Relaxed structures from a DFT study of Ge at the Σ5 (210)[001] symmetric tilt grain boundary in bcc Mo

They can include metastable forms and reference structures, such as a clean host or a free molecule. Learned potentials proposed many of the starting structures, and made any amorphous part.

A periodic cell (GeMo145), relaxed in r2SCAN with the first 21 atoms held:
146
Lattice="12.6031 0 0 0 7.0453 0 0 0 26.1918" pbc="T T T"
Mo 9.452 1.679 0
Mo 4.401 1.765 0.131
Mo 6.965 1.769 0.29
Mo 2.405 4.184 1.033
Mo 5.536 4.225 1.046
Mo 8.645 4.182 1.039
Mo 11.814 4.15 1.012
Mo 0.781 6.439 1.406
Mo 10.29 6.401 1.434
Mo 7.126 6.347 1.508
Mo 3.927 6.376 1.476
Mo 11.779 6.347 24.684
Mo 2.375 6.376 24.716
Mo 5.52 6.439 24.786
Mo 8.614 6.401 24.758
Mo 0.765 4.225 25.146
Mo 3.897 4.184 25.158
Mo 7.091 4.15 25.18
Mo 10.26 4.182 25.152
Mo 11.94 1.769 25.902
Mo 1.901 1.765 26.061
Mo 11.818 1.409 2.279
Mo 2.428 1.396 2.368
Mo 5.532 1.375 2.482
Mo 8.664 1.381 2.453
Mo 0.812 3.508 3.026
Mo 10.242 3.512 3.044
Mo 3.976 3.519 3.068
Mo 7.096 3.512 3.09
Mo 2.379 5.644 3.701
Mo 5.53 5.638 3.744
Mo 8.683 5.636 3.728
Mo 11.835 5.647 3.668
Mo 0.8 0.667 4.405
Mo 3.948 0.672 4.449
Mo 10.265 0.668 4.427
Mo 7.106 0.674 4.47
Mo 2.375 2.802 5.138
Mo 11.829 2.802 5.114
Mo 5.528 2.813 5.197
Mo 8.679 2.807 5.177
Mo 0.802 4.901 5.815
Mo 3.952 4.914 5.849
Mo 10.256 4.907 5.83
Mo 7.105 4.917 5.865
Mo 2.375 7.008 6.54
Mo 11.829 7.01 6.518
Mo 5.528 7.016 6.585
Mo 8.68 7.013 6.572
Mo 0.799 2.059 7.24
Mo 3.949 2.072 7.268
Mo 7.101 2.081 7.286
Mo 10.253 2.069 7.253
Mo 2.381 4.164 7.922
Mo 11.824 4.162 7.905
Mo 5.53 4.181 7.984
Mo 8.678 4.178 7.967
Mo 0.797 6.298 8.628
Mo 3.962 6.316 8.672
Mo 7.102 6.322 8.699
Mo 10.239 6.316 8.652
Mo 2.37 1.311 9.39
Mo 5.527 1.346 9.431
Mo 8.672 1.347 9.415
Mo 11.826 1.313 9.377
Mo 0.793 3.432 10.005
Mo 3.934 3.467 10.038
Mo 10.263 3.465 10.023
Mo 7.102 3.497 10.058
Mo 2.354 5.586 10.641
Mo 11.836 5.59 10.619
Mo 5.498 5.597 10.803
Mo 8.731 5.603 10.763
Mo 0.787 0.591 11.726
Mo 3.975 0.627 11.678
Mo 7.084 0.604 11.692
Mo 10.208 0.64 11.661
Mo 2.353 2.771 12.043
Mo 11.83 2.757 12.04
Mo 5.499 2.881 12.075
Mo 8.693 2.88 12.067
Ge 0.76 4.931 12.585
Mo 3.204 5.399 13.117
Mo 10.882 5.361 13.065
Mo 5.714 5.299 13.345
Mo 8.356 5.303 13.288
Mo 7.078 2.849 14.137
Mo 3.962 2.926 14.132
Mo 10.195 2.921 14.132
Mo 0.782 2.897 14.153
Mo 2.354 0.728 14.6
Mo 5.485 0.72 14.588
Mo 8.665 0.708 14.573
Mo 11.794 0.722 14.587
Mo 0.769 5.716 15.235
Mo 3.95 5.7 15.535
Mo 10.191 5.694 15.502
Mo 7.076 5.695 15.581
Mo 2.36 3.592 16.132
Mo 11.79 3.589 16.126
Mo 5.515 3.557 16.179
Mo 8.629 3.556 16.169
Mo 0.771 1.421 16.771
Mo 3.92 1.435 16.816
Mo 7.071 1.428 16.842
Mo 10.227 1.43 16.802
Mo 2.329 6.397 17.505
Mo 11.818 6.393 17.491
Mo 5.5 6.386 17.563
Mo 8.649 6.387 17.552
Mo 0.773 4.273 18.183
Mo 10.222 4.254 18.241
Mo 7.072 4.242 18.298
Mo 3.925 4.255 18.26
Mo 2.347 2.149 18.913
Mo 8.645 2.137 18.947
Mo 11.798 2.146 18.905
Mo 5.495 2.137 18.957
Mo 0.774 0.033 19.604
Mo 10.223 0.032 19.632
Mo 3.92 0.034 19.652
Mo 7.07 0.027 19.684
Mo 2.347 4.973 20.34
Mo 11.802 4.971 20.325
Mo 5.496 4.962 20.381
Mo 8.649 4.963 20.369
Mo 0.77 2.865 20.988
Mo 3.919 2.857 21.049
Mo 10.22 2.857 21.021
Mo 7.069 2.852 21.081
Mo 2.35 0.72 21.741
Mo 11.798 0.717 21.724
Mo 5.497 0.714 21.789
Mo 8.636 0.712 21.771
Mo 0.772 5.674 22.448
Mo 3.921 5.681 22.49
Mo 7.069 5.682 22.53
Mo 10.222 5.674 22.469
Mo 8.664 3.542 23.147
Mo 11.814 3.544 23.099
Mo 2.327 3.552 23.118
Mo 5.489 3.541 23.161
Mo 0.767 1.4 23.706
Mo 10.242 1.407 23.738
Mo 3.869 1.418 23.819
Mo 7.08 1.429 23.916

A periodic cell (GeMo145), relaxed in r2SCAN with the first 21 atoms held:
146
Lattice="12.6031 0 0 0 7.0453 0 0 0 26.1918" pbc="T T T"
Mo 9.452 1.679 0
Mo 4.401 1.765 0.131
Mo 6.965 1.769 0.29
Mo 2.405 4.184 1.033
Mo 5.536 4.225 1.046
Mo 8.645 4.182 1.039
Mo 11.814 4.15 1.012
Mo 0.781 6.439 1.406
Mo 10.29 6.401 1.434
Mo 7.126 6.347 1.508
Mo 3.927 6.376 1.476
Mo 11.779 6.347 24.684
Mo 2.375 6.376 24.716
Mo 5.52 6.439 24.786
Mo 8.614 6.401 24.758
Mo 0.765 4.225 25.146
Mo 3.897 4.184 25.158
Mo 7.091 4.15 25.18
Mo 10.26 4.182 25.152
Mo 11.94 1.769 25.902
Mo 1.901 1.765 26.061
Mo 11.819 1.41 2.277
Mo 2.425 1.399 2.371
Mo 5.528 1.376 2.482
Mo 8.661 1.382 2.451
Mo 0.812 3.514 3.032
Mo 10.242 3.51 3.04
Mo 3.973 3.522 3.072
Mo 7.093 3.513 3.087
Mo 5.525 5.639 3.745
Mo 8.681 5.635 3.723
Mo 11.834 5.65 3.668
Mo 2.376 5.65 3.707
Mo 0.8 0.674 4.411
Mo 10.266 0.665 4.423
Mo 3.943 0.679 4.455
Mo 7.102 0.674 4.464
Mo 11.829 2.804 5.114
Mo 2.373 2.812 5.15
Mo 5.521 2.816 5.196
Mo 8.677 2.805 5.166
Mo 0.801 4.91 5.822
Mo 10.256 4.903 5.824
Mo 3.945 4.921 5.854
Mo 7.099 4.918 5.859
Mo 11.832 7.012 6.519
Mo 2.371 7.018 6.556
Mo 5.514 7.02 6.585
Mo 8.678 7.011 6.555
Mo 0.797 2.073 7.246
Mo 10.253 2.061 7.247
Mo 3.94 2.086 7.279
Mo 7.094 2.075 7.275
Mo 8.669 4.167 7.932
Mo 11.832 4.166 7.907
Mo 2.371 4.182 7.957
Mo 5.517 4.184 7.981
Mo 0.807 6.318 8.648
Mo 10.248 6.302 8.634
Mo 3.942 6.325 8.693
Mo 7.08 6.323 8.676
Mo 2.369 1.35 9.408
Mo 8.671 1.318 9.399
Mo 11.821 1.317 9.378
Mo 5.511 1.351 9.429
Mo 10.244 3.436 10.009
Mo 0.775 3.468 10.019
Mo 7.103 3.473 10.042
Mo 3.935 3.501 10.053
Mo 8.686 5.592 10.64
Mo 11.807 5.592 10.623
Mo 2.317 5.606 10.767
Mo 5.553 5.605 10.793
Mo 0.823 0.643 11.657
Mo 3.943 0.607 11.686
Mo 7.055 0.637 11.684
Mo 10.24 0.593 11.735
Mo 8.681 2.772 12.047
Mo 11.807 2.765 12.041
Mo 2.338 2.887 12.063
Mo 5.531 2.885 12.073
Ge 10.261 4.935 12.588
Mo 0.128 5.388 13.074
Mo 7.805 5.388 13.109
Mo 2.645 5.307 13.297
Mo 5.29 5.306 13.331
Mo 0.821 2.929 14.126
Mo 3.939 2.854 14.135
Mo 7.053 2.926 14.135
Mo 10.238 2.899 14.156
Mo 2.346 0.715 14.568
Mo 5.529 0.72 14.583
Mo 8.658 0.732 14.603
Mo 11.82 0.726 14.589
Mo 10.239 5.717 15.24
Mo 0.818 5.7 15.506
Mo 7.063 5.702 15.531
Mo 3.939 5.699 15.577
Mo 8.648 3.593 16.138
Mo 11.82 3.593 16.128
Mo 2.378 3.561 16.164
Mo 5.492 3.56 16.177
Mo 0.777 1.436 16.796
Mo 3.935 1.432 16.835
Mo 7.088 1.435 16.82
Mo 10.231 1.423 16.778
Mo 2.358 6.391 17.545
Mo 8.677 6.397 17.512
Mo 11.789 6.399 17.494
Mo 5.512 6.39 17.561
Mo 0.783 4.258 18.236
Mo 10.233 4.274 18.19
Mo 3.938 4.245 18.289
Mo 7.085 4.255 18.267
Mo 2.357 2.141 18.938
Mo 8.654 2.15 18.923
Mo 11.802 2.15 18.905
Mo 5.511 2.14 18.956
Mo 0.773 0.036 19.623
Mo 10.222 0.034 19.613
Mo 3.937 0.029 19.668
Mo 7.087 0.036 19.668
Mo 11.799 4.974 20.325
Mo 2.354 4.969 20.357
Mo 5.512 4.964 20.38
Mo 8.656 4.97 20.351
Mo 0.772 2.861 21.005
Mo 10.223 2.865 21.004
Mo 3.93 2.855 21.059
Mo 7.079 2.858 21.07
Mo 11.797 0.72 21.724
Mo 2.358 0.715 21.753
Mo 5.506 0.716 21.788
Mo 8.643 0.718 21.759
Mo 0.774 5.673 22.453
Mo 3.931 5.679 22.5
Mo 7.078 5.688 22.52
Mo 10.223 5.677 22.463
Mo 2.33 3.548 23.125
Mo 8.668 3.549 23.138
Mo 11.812 3.545 23.098
Mo 5.497 3.543 23.16
Mo 0.768 1.399 23.709
Mo 10.242 1.409 23.735
Mo 3.874 1.417 23.823
Mo 7.089 1.432 23.913

A periodic cell (GeMo145), relaxed in r2SCAN with the first 21 atoms held:
146
Lattice="12.6031 0 0 0 7.0453 0 0 0 26.1918" pbc="T T T"
Mo 9.452 1.679 0
Mo 4.401 1.765 0.131
Mo 6.965 1.769 0.29
Mo 2.405 4.184 1.033
Mo 5.536 4.225 1.046
Mo 8.645 4.182 1.039
Mo 11.814 4.15 1.012
Mo 0.781 6.439 1.406
Mo 10.29 6.401 1.434
Mo 7.126 6.347 1.508
Mo 3.927 6.376 1.476
Mo 11.779 6.347 24.684
Mo 2.375 6.376 24.716
Mo 5.52 6.439 24.786
Mo 8.614 6.401 24.758
Mo 0.765 4.225 25.146
Mo 3.897 4.184 25.158
Mo 7.091 4.15 25.18
Mo 10.26 4.182 25.152
Mo 11.94 1.769 25.902
Mo 1.901 1.765 26.061
Mo 11.818 1.413 2.281
Mo 2.423 1.397 2.366
Mo 5.533 1.376 2.48
Mo 8.668 1.385 2.453
Mo 0.811 3.514 3.031
Mo 3.975 3.519 3.063
Mo 7.098 3.514 3.087
Mo 10.245 3.518 3.05
Mo 2.376 5.647 3.698
Mo 5.532 5.637 3.738
Mo 8.686 5.642 3.729
Mo 11.833 5.654 3.676
Mo 0.798 0.676 4.41
Mo 3.946 0.671 4.44
Mo 10.266 0.676 4.437
Mo 7.11 0.674 4.464
Mo 2.373 2.807 5.134
Mo 11.829 2.812 5.129
Mo 5.528 2.81 5.183
Mo 8.685 2.812 5.18
Mo 0.798 4.912 5.82
Mo 3.951 4.912 5.839
Mo 10.259 4.916 5.838
Mo 7.11 4.918 5.86
Mo 2.367 7.014 6.534
Mo 11.826 7.02 6.537
Mo 5.53 7.014 6.565
Mo 8.692 7.018 6.577
Mo 0.795 2.075 7.245
Mo 3.948 2.065 7.258
Mo 7.109 2.075 7.275
Mo 10.257 2.085 7.268
Mo 2.368 4.169 7.914
Mo 5.537 4.17 7.943
Mo 11.829 4.182 7.943
Mo 8.687 4.184 7.975
Mo 0.783 6.322 8.643
Mo 3.95 6.307 8.644
Mo 7.119 6.323 8.681
Mo 10.256 6.324 8.682
Mo 2.37 1.321 9.385
Mo 5.525 1.319 9.407
Mo 8.684 1.349 9.425
Mo 11.823 1.352 9.397
Mo 3.943 3.44 10.016
Mo 0.81 3.47 10.016
Mo 7.091 3.474 10.043
Mo 10.257 3.499 10.043
Mo 2.382 5.597 10.618
Mo 5.506 5.592 10.655
Mo 11.883 5.611 10.748
Mo 8.662 5.6 10.801
Mo 3.939 0.596 11.736
Mo 7.127 0.635 11.686
Mo 10.235 0.61 11.68
Mo 0.754 0.652 11.654
Mo 2.375 2.766 12.043
Mo 5.507 2.782 12.05
Mo 8.657 2.887 12.074
Mo 11.845 2.891 12.059
Ge 3.896 4.939 12.596
Mo 1.408 5.377 13.053
Mo 6.334 5.419 13.135
Mo 8.842 5.31 13.346
Mo 11.487 5.313 13.269
Mo 0.744 2.932 14.127
Mo 7.112 2.935 14.131
Mo 10.227 2.857 14.132
Mo 3.933 2.899 14.159
Mo 2.341 0.729 14.589
Mo 5.502 0.74 14.613
Mo 8.629 0.725 14.581
Mo 11.818 0.712 14.56
Mo 3.919 5.719 15.249
Mo 0.739 5.7 15.493
Mo 7.093 5.705 15.545
Mo 10.224 5.701 15.571
Mo 2.34 3.592 16.13
Mo 5.507 3.595 16.145
Mo 8.662 3.564 16.175
Mo 11.78 3.563 16.157
Mo 0.778 1.437 16.794
Mo 3.924 1.424 16.788
Mo 7.066 1.44 16.821
Mo 10.22 1.434 16.826
Mo 2.368 6.397 17.496
Mo 5.477 6.4 17.522
Mo 11.802 6.395 17.537
Mo 8.645 6.393 17.557
Mo 0.774 4.26 18.233
Mo 3.925 4.275 18.202
Mo 10.22 4.247 18.277
Mo 7.069 4.258 18.272
Mo 8.638 2.142 18.95
Mo 11.798 2.142 18.929
Mo 2.352 2.152 18.911
Mo 5.493 2.152 18.931
Mo 0.784 0.039 19.622
Mo 3.928 0.036 19.63
Mo 7.059 0.039 19.669
Mo 10.214 0.03 19.652
Mo 2.356 4.975 20.337
Mo 11.802 4.972 20.344
Mo 5.494 4.971 20.361
Mo 8.639 4.968 20.371
Mo 0.774 2.864 21.003
Mo 3.922 2.866 21.029
Mo 10.216 2.858 21.034
Mo 7.064 2.861 21.071
Mo 2.357 0.722 21.739
Mo 11.796 0.716 21.736
Mo 5.494 0.722 21.775
Mo 8.631 0.716 21.773
Mo 0.777 5.676 22.453
Mo 3.925 5.686 22.484
Mo 7.064 5.69 22.52
Mo 10.218 5.673 22.479
Mo 5.489 3.55 23.149
Mo 8.659 3.545 23.146
Mo 11.815 3.543 23.106
Mo 2.332 3.555 23.116
Mo 0.77 1.401 23.709
Mo 10.239 1.409 23.741
Mo 3.871 1.422 23.816
Mo 7.077 1.434 23.914

A periodic cell (GeMo145), relaxed in r2SCAN with the first 21 atoms held:
146
Lattice="12.6031 0 0 0 7.0453 0 0 0 26.1918" pbc="T T T"
Mo 9.452 1.679 0
Mo 4.401 1.765 0.131
Mo 6.965 1.769 0.29
Mo 2.405 4.184 1.033
Mo 5.536 4.225 1.046
Mo 8.645 4.182 1.039
Mo 11.814 4.15 1.012
Mo 0.781 6.439 1.406
Mo 10.29 6.401 1.434
Mo 7.126 6.347 1.508
Mo 3.927 6.376 1.476
Mo 11.779 6.347 24.684
Mo 2.375 6.376 24.716
Mo 5.52 6.439 24.786
Mo 8.614 6.401 24.758
Mo 0.765 4.225 25.146
Mo 3.897 4.184 25.158
Mo 7.091 4.15 25.18
Mo 10.26 4.182 25.152
Mo 11.94 1.769 25.902
Mo 1.901 1.765 26.061
Mo 11.819 1.418 2.278
Mo 2.432 1.41 2.372
Mo 5.534 1.389 2.487
Mo 8.662 1.395 2.457
Mo 0.816 3.526 3.026
Mo 10.243 3.527 3.041
Mo 3.98 3.538 3.072
Mo 7.098 3.53 3.094
Mo 2.384 5.666 3.701
Mo 8.686 5.656 3.728
Mo 11.839 5.668 3.668
Mo 5.535 5.659 3.751
Mo 0.806 0.697 4.403
Mo 10.27 0.693 4.424
Mo 3.953 0.699 4.452
Mo 7.108 0.697 4.472
Mo 2.383 2.837 5.143
Mo 11.835 2.832 5.11
Mo 5.533 2.839 5.205
Mo 8.682 2.835 5.179
Mo 0.808 4.939 5.809
Mo 10.261 4.936 5.82
Mo 3.96 4.946 5.854
Mo 7.109 4.947 5.871
Mo 2.386 0.004 6.54
Mo 11.835 0.007 6.512
Mo 5.534 0.013 6.609
Mo 8.684 0.002 6.569
Mo 0.806 2.11 7.233
Mo 3.958 2.113 7.273
Mo 7.107 2.113 7.288
Mo 10.261 2.108 7.25
Mo 2.383 4.22 7.925
Mo 11.836 4.217 7.899
Mo 5.537 4.222 7.994
Mo 8.688 4.221 7.96
Mo 0.809 6.356 8.631
Mo 10.255 6.353 8.649
Mo 3.97 6.36 8.681
Mo 7.106 6.36 8.703
Mo 2.38 1.398 9.373
Mo 8.687 1.39 9.399
Mo 11.834 1.403 9.358
Mo 5.538 1.386 9.492
Mo 0.791 3.522 10.007
Mo 3.931 3.521 10.031
Mo 10.281 3.517 10.027
Mo 7.125 3.527 10.051
Mo 2.369 5.653 10.648
Mo 11.834 5.671 10.613
Mo 8.728 5.641 10.731
Mo 5.523 5.607 10.854
Mo 0.83 0.713 11.602
Mo 10.22 0.682 11.627
Mo 3.993 0.585 11.687
Mo 7.077 0.564 11.729
Ge 5.513 2.753 12.02
Mo 11.836 2.841 12.051
Mo 2.345 2.873 12.054
Mo 8.713 2.869 12.059
Mo 0.656 5.293 12.806
Mo 10.71 5.305 12.97
Mo 3.127 5.391 13.12
Mo 8.213 5.277 13.239
Mo 5.631 5.12 13.382
Mo 3.948 2.813 14.141
Mo 7.067 2.78 14.139
Mo 0.789 2.904 14.104
Mo 10.194 2.876 14.125
Mo 2.317 0.647 14.51
Mo 11.825 0.618 14.504
Mo 5.477 0.666 14.591
Mo 8.675 0.677 14.561
Mo 0.774 5.627 15.378
Mo 3.953 5.634 15.543
Mo 10.167 5.642 15.47
Mo 7.048 5.655 15.549
Mo 2.361 3.514 16.128
Mo 11.785 3.524 16.121
Mo 5.502 3.488 16.17
Mo 8.617 3.508 16.157
Mo 0.761 1.383 16.756
Mo 3.914 1.379 16.817
Mo 7.07 1.382 16.834
Mo 10.22 1.387 16.789
Mo 8.646 6.348 17.536
Mo 2.333 6.354 17.511
Mo 11.794 6.352 17.498
Mo 5.494 6.343 17.553
Mo 0.763 4.217 18.207
Mo 10.219 4.215 18.235
Mo 3.917 4.209 18.26
Mo 7.066 4.207 18.28
Mo 2.34 2.111 18.915
Mo 8.641 2.104 18.938
Mo 11.791 2.111 18.905
Mo 5.491 2.1 18.954
Mo 0.766 0.001 19.603
Mo 10.215 7.044 19.626
Mo 3.917 7.044 19.655
Mo 7.067 7.043 19.679
Mo 2.342 4.942 20.342
Mo 11.795 4.94 20.323
Mo 5.495 4.933 20.377
Mo 8.645 4.935 20.362
Mo 0.765 2.834 20.994
Mo 3.915 2.831 21.049
Mo 10.217 2.832 21.019
Mo 7.065 2.829 21.079
Mo 2.348 0.696 21.741
Mo 11.794 0.694 21.721
Mo 5.494 0.692 21.785
Mo 8.634 0.691 21.766
Mo 0.768 5.655 22.447
Mo 3.919 5.662 22.491
Mo 7.066 5.667 22.53
Mo 10.217 5.658 22.467
Mo 2.325 3.535 23.12
Mo 8.661 3.528 23.146
Mo 11.81 3.529 23.099
Mo 5.487 3.525 23.162
Mo 0.765 1.387 23.708
Mo 10.237 1.396 23.74
Mo 3.867 1.406 23.819
Mo 7.077 1.421 23.916

A periodic cell (GeMo145), relaxed in r2SCAN with the first 21 atoms held:
146
Lattice="12.6031 0 0 0 7.0453 0 0 0 26.1918" pbc="T T T"
Mo 9.452 1.679 0
Mo 4.401 1.765 0.131
Mo 6.965 1.769 0.29
Mo 2.405 4.184 1.033
Mo 5.536 4.225 1.046
Mo 8.645 4.182 1.039
Mo 11.814 4.15 1.012
Mo 0.781 6.439 1.406
Mo 10.29 6.401 1.434
Mo 7.126 6.347 1.508
Mo 3.927 6.376 1.476
Mo 11.779 6.347 24.684
Mo 2.375 6.376 24.716
Mo 5.52 6.439 24.786
Mo 8.614 6.401 24.758
Mo 0.765 4.225 25.146
Mo 3.897 4.184 25.158
Mo 7.091 4.15 25.18
Mo 10.26 4.182 25.152
Mo 11.94 1.769 25.902
Mo 1.901 1.765 26.061
Mo 11.813 1.42 2.284
Mo 2.423 1.41 2.373
Mo 5.531 1.386 2.484
Mo 8.66 1.397 2.461
Mo 0.809 3.525 3.031
Mo 10.24 3.533 3.047
Mo 3.972 3.533 3.068
Mo 7.094 3.53 3.089
Mo 2.373 5.662 3.696
Mo 8.681 5.657 3.729
Mo 11.831 5.668 3.682
Mo 5.525 5.655 3.75
Mo 0.795 0.694 4.407
Mo 3.941 0.695 4.445
Mo 10.261 0.693 4.427
Mo 7.104 0.695 4.463
Mo 11.827 2.828 5.126
Mo 2.369 2.839 5.155
Mo 5.521 2.834 5.194
Mo 8.677 2.837 5.187
Mo 0.792 4.933 5.812
Mo 3.947 4.939 5.839
Mo 10.25 4.936 5.834
Mo 7.104 4.94 5.863
Mo 2.364 0.002 6.528
Mo 11.817 0.004 6.525
Mo 5.527 0.007 6.573
Mo 8.679 7.043 6.58
Mo 0.79 2.105 7.235
Mo 3.941 2.106 7.259
Mo 7.097 2.108 7.288
Mo 10.249 2.106 7.267
Mo 11.814 4.21 7.921
Mo 2.366 4.215 7.968
Mo 5.529 4.213 7.963
Mo 8.673 4.218 7.984
Mo 0.761 6.358 8.601
Mo 3.968 6.359 8.625
Mo 7.106 6.346 8.691
Mo 10.232 6.345 8.669
Mo 2.363 1.339 9.415
Mo 5.518 1.4 9.405
Mo 8.668 1.379 9.426
Mo 11.815 1.399 9.371
Mo 0.795 3.51 10.004
Mo 3.922 3.512 10.024
Mo 7.083 3.52 10.072
Mo 10.254 3.514 10.053
Ge 2.356 5.731 10.579
Mo 5.462 5.644 10.703
Mo 11.855 5.648 10.658
Mo 8.685 5.622 10.82
Mo 0.729 0.711 11.633
Mo 7.118 0.614 11.685
Mo 10.202 0.631 11.665
Mo 4.003 0.7 11.66
Mo 2.352 2.813 12.062
Mo 11.848 2.848 12.054
Mo 5.47 2.862 12.067
Mo 8.67 2.886 12.084
Mo 0.993 5.255 12.798
Mo 3.573 5.264 12.872
Mo 11.114 5.347 13.128
Mo 6.043 5.342 13.204
Mo 8.59 5.272 13.382
Mo 7.097 2.842 14.137
Mo 0.761 2.913 14.114
Mo 3.959 2.909 14.128
Mo 10.212 2.853 14.133
Mo 2.35 0.623 14.492
Mo 11.842 0.655 14.528
Mo 5.48 0.677 14.563
Mo 8.663 0.696 14.591
Mo 0.768 5.641 15.362
Mo 3.968 5.649 15.419
Mo 10.217 5.656 15.547
Mo 7.088 5.661 15.574
Mo 2.359 3.527 16.127
Mo 11.79 3.521 16.141
Mo 5.524 3.518 16.166
Mo 8.648 3.521 16.18
Mo 0.781 1.382 16.758
Mo 3.928 1.386 16.788
Mo 7.078 1.394 16.833
Mo 10.23 1.392 16.812
Mo 2.355 6.359 17.501
Mo 5.495 6.356 17.541
Mo 11.817 6.359 17.509
Mo 8.653 6.354 17.556
Mo 0.782 4.225 18.201
Mo 3.93 4.224 18.231
Mo 7.077 4.215 18.289
Mo 10.23 4.216 18.259
Mo 2.354 2.117 18.908
Mo 5.497 2.111 18.943
Mo 8.647 2.106 18.95
Mo 11.805 2.111 18.914
Mo 0.783 0.005 19.602
Mo 3.926 0.005 19.634
Mo 10.227 0.002 19.642
Mo 7.067 0.004 19.678
Mo 2.355 4.947 20.335
Mo 11.807 4.945 20.332
Mo 5.499 4.938 20.372
Mo 8.649 4.939 20.37
Mo 0.776 2.84 20.991
Mo 3.922 2.836 21.037
Mo 10.224 2.835 21.028
Mo 7.069 2.834 21.079
Mo 2.356 0.701 21.736
Mo 11.802 0.696 21.727
Mo 5.497 0.697 21.78
Mo 8.637 0.693 21.772
Mo 0.777 5.658 22.446
Mo 3.924 5.667 22.483
Mo 7.069 5.671 22.526
Mo 10.224 5.657 22.473
Mo 2.331 3.539 23.117
Mo 11.815 3.529 23.103
Mo 5.491 3.53 23.158
Mo 8.664 3.529 23.151
Mo 0.771 1.389 23.707
Mo 10.242 1.396 23.741
Mo 3.872 1.409 23.818
Mo 7.078 1.423 23.916

A periodic cell (GeMo145), relaxed in r2SCAN with the first 21 atoms held:
146
Lattice="12.6031 0 0 0 7.0453 0 0 0 26.1918" pbc="T T T"
Mo 9.452 1.679 0
Mo 4.401 1.765 0.131
Mo 6.965 1.769 0.29
Mo 2.405 4.184 1.033
Mo 5.536 4.225 1.046
Mo 8.645 4.182 1.039
Mo 11.814 4.15 1.012
Mo 0.781 6.439 1.406
Mo 10.29 6.401 1.434
Mo 7.126 6.347 1.508
Mo 3.927 6.376 1.476
Mo 11.779 6.347 24.684
Mo 2.375 6.376 24.716
Mo 5.52 6.439 24.786
Mo 8.614 6.401 24.758
Mo 0.765 4.225 25.146
Mo 3.897 4.184 25.158
Mo 7.091 4.15 25.18
Mo 10.26 4.182 25.152
Mo 11.94 1.769 25.902
Mo 1.901 1.765 26.061
Mo 11.821 1.419 2.282
Mo 2.429 1.412 2.38
Mo 5.532 1.388 2.485
Mo 8.664 1.397 2.456
Mo 0.815 3.532 3.034
Mo 10.245 3.527 3.043
Mo 3.974 3.539 3.07
Mo 7.097 3.527 3.087
Mo 2.379 5.668 3.707
Mo 8.688 5.654 3.718
Mo 11.838 5.668 3.681
Mo 5.53 5.657 3.75
Mo 0.805 0.697 4.41
Mo 3.945 0.698 4.447
Mo 10.271 0.693 4.425
Mo 7.108 0.694 4.46
Mo 11.833 2.829 5.125
Mo 2.377 2.84 5.16
Mo 5.528 2.835 5.196
Mo 8.684 2.84 5.182
Mo 0.807 4.936 5.825
Mo 10.266 4.936 5.819
Mo 3.947 4.943 5.852
Mo 7.103 4.941 5.851
Mo 8.688 0.003 6.545
Mo 11.843 0.005 6.524
Mo 2.373 0.001 6.562
Mo 5.516 0.006 6.575
Mo 10.261 2.107 7.242
Mo 0.803 2.107 7.258
Mo 3.948 2.111 7.282
Mo 7.103 2.106 7.266
Mo 11.844 4.211 7.919
Mo 2.378 4.22 7.971
Mo 5.52 4.215 7.965
Mo 8.683 4.219 7.981
Mo 7.074 6.363 8.633
Mo 10.285 6.361 8.607
Mo 0.816 6.346 8.661
Mo 3.94 6.347 8.686
Mo 8.681 1.343 9.423
Mo 2.377 1.38 9.415
Mo 5.522 1.401 9.407
Mo 11.835 1.401 9.37
Mo 0.786 3.515 10.044
Mo 7.115 3.51 10.03
Mo 10.245 3.517 10.006
Mo 3.955 3.521 10.07
Mo 11.797 5.649 10.649
Ge 8.677 5.733 10.585
Mo 5.582 5.647 10.714
Mo 2.355 5.625 10.812
Mo 10.307 0.718 11.633
Mo 0.835 0.642 11.656
Mo 3.918 0.613 11.684
Mo 7.031 0.698 11.674
Mo 8.687 2.816 12.065
Mo 2.36 2.888 12.078
Mo 5.561 2.86 12.069
Mo 11.788 2.857 12.054
Mo 10.068 5.269 12.782
Mo 7.492 5.258 12.899
Mo 12.55 5.375 13.114
Mo 5.019 5.327 13.216
Mo 2.461 5.275 13.373
Mo 3.923 2.838 14.137
Mo 0.808 2.865 14.127
Mo 7.059 2.899 14.135
Mo 10.254 2.927 14.114
Mo 8.666 0.626 14.498
Mo 11.767 0.658 14.521
Mo 2.339 0.697 14.582
Mo 5.528 0.679 14.568
Mo 7.043 5.649 15.432
Mo 10.237 5.641 15.357
Mo 0.793 5.658 15.54
Mo 3.926 5.662 15.573
Mo 8.646 3.527 16.135
Mo 11.818 3.524 16.14
Mo 2.361 3.522 16.173
Mo 5.483 3.519 16.168
Mo 0.773 1.396 16.802
Mo 3.929 1.395 16.829
Mo 7.078 1.384 16.799
Mo 10.222 1.383 16.759
Mo 2.352 6.356 17.547
Mo 5.513 6.355 17.543
Mo 8.65 6.358 17.509
Mo 11.789 6.362 17.508
Mo 0.775 4.219 18.249
Mo 7.079 4.224 18.243
Mo 10.223 4.226 18.207
Mo 3.933 4.215 18.281
Mo 2.354 2.108 18.94
Mo 5.508 2.111 18.945
Mo 8.646 2.117 18.919
Mo 11.794 2.115 18.912
Mo 0.769 0.007 19.631
Mo 10.213 0.005 19.609
Mo 3.938 0.004 19.662
Mo 7.08 0.006 19.654
Mo 8.648 4.943 20.348
Mo 11.794 4.947 20.331
Mo 2.353 4.944 20.357
Mo 5.509 4.939 20.373
Mo 0.768 2.84 21.009
Mo 10.217 2.84 21.007
Mo 3.928 2.834 21.058
Mo 7.075 2.838 21.061
Mo 11.794 0.698 21.726
Mo 2.356 0.697 21.753
Mo 5.505 0.698 21.781
Mo 8.639 0.699 21.754
Mo 0.772 5.658 22.457
Mo 3.93 5.666 22.496
Mo 7.074 5.674 22.516
Mo 10.218 5.661 22.46
Mo 2.33 3.535 23.129
Mo 8.664 3.534 23.138
Mo 11.811 3.53 23.102
Mo 5.494 3.53 23.159
Mo 0.767 1.39 23.711
Mo 10.237 1.399 23.736
Mo 3.874 1.408 23.823
Mo 7.085 1.424 23.912
